Relaxed structures from a DFT study of gaseous TaCl4(NEt2); name: tetrachloro(diethylamido)tantalum

They can include metastable forms and fragments. An ion may have rearranged or come apart. Learned potentials proposed many of the starting structures.

The neutral form of TaCl4(NEt2) (4 C, 4 Cl, 10 H, 1 N and 1 Ta atoms, singlet), relaxed in ωB97X-D3(BJ):
20
pbc="F F F"
Ta -0.019 -1.478 -1.629
Cl -0.236 -3.398 -0.312
Cl 0.196 0.014 -3.418
Cl -2.2 -1.818 -2.327
Cl 2.15 -2.162 -2.06
C -0.044 2.279 -0.441
C -0.851 0.998 -0.279
N -0.002 -0.204 -0.227
C 0.859 -0.383 0.955
C 0.064 -0.663 2.223
H 0.604 2.47 0.428
H -0.726 3.137 -0.544
H 0.583 2.225 -1.343
H -1.546 0.885 -1.124
H -1.473 1.024 0.631
H 1.492 0.513 1.063
H 1.543 -1.221 0.75
H -0.574 -1.549 2.087
H 0.753 -0.858 3.058
H -0.572 0.189 2.507

The cation of TaCl4(NEt2) (4 C, 4 Cl, 10 H, 1 N and 1 Ta atoms, charge +1, doublet), relaxed in ωB97X-D3(BJ):
20
pbc="F F F"
Ta 1.164 -0.06 1.391
Cl 1.004 1.018 3.328
Cl 3.05 -1.23 1.503
Cl 1.975 1.692 0.156
Cl -0.271 -1.776 1.891
C 1.275 -1.549 -1.506
C 0.04 -0.664 -1.526
N -0.225 0.011 -0.269
C -1.476 0.742 -0.193
C -1.638 1.563 1.075
H 2.194 -0.967 -1.339
H 1.194 -2.349 -0.754
H 1.386 -2.038 -2.484
H -0.867 -1.239 -1.787
H 0.131 0.129 -2.293
H -1.541 1.374 -1.097
H -2.284 -0.01 -0.286
H -2.597 2.099 1.04
H -1.665 0.929 1.974
H -0.849 2.324 1.174

The anion of TaCl4(NEt2) (4 C, 4 Cl, 10 H, 1 N and 1 Ta atoms, charge -1, doublet), relaxed in ωB97X-D3(BJ):
20
pbc="F F F"
Ta -1.173 -0.986 -1.562
Cl -0.437 -3.228 -0.965
Cl -2.112 1.084 -2.434
Cl -3.31 -1.549 -0.711
Cl 0.123 -1.133 -3.538
C 0.664 2.246 -0.474
C -0.296 1.3 0.247
N -0.12 -0.1 -0.159
C 0.941 -0.756 0.614
C 0.437 -1.321 1.941
H 1.715 1.96 -0.302
H 0.53 3.284 -0.125
H 0.469 2.214 -1.556
H -1.33 1.609 0.043
H -0.152 1.378 1.341
H 1.754 -0.028 0.798
H 1.375 -1.568 0.016
H -0.324 -2.091 1.748
H 1.262 -1.781 2.512
H -0.016 -0.535 2.568
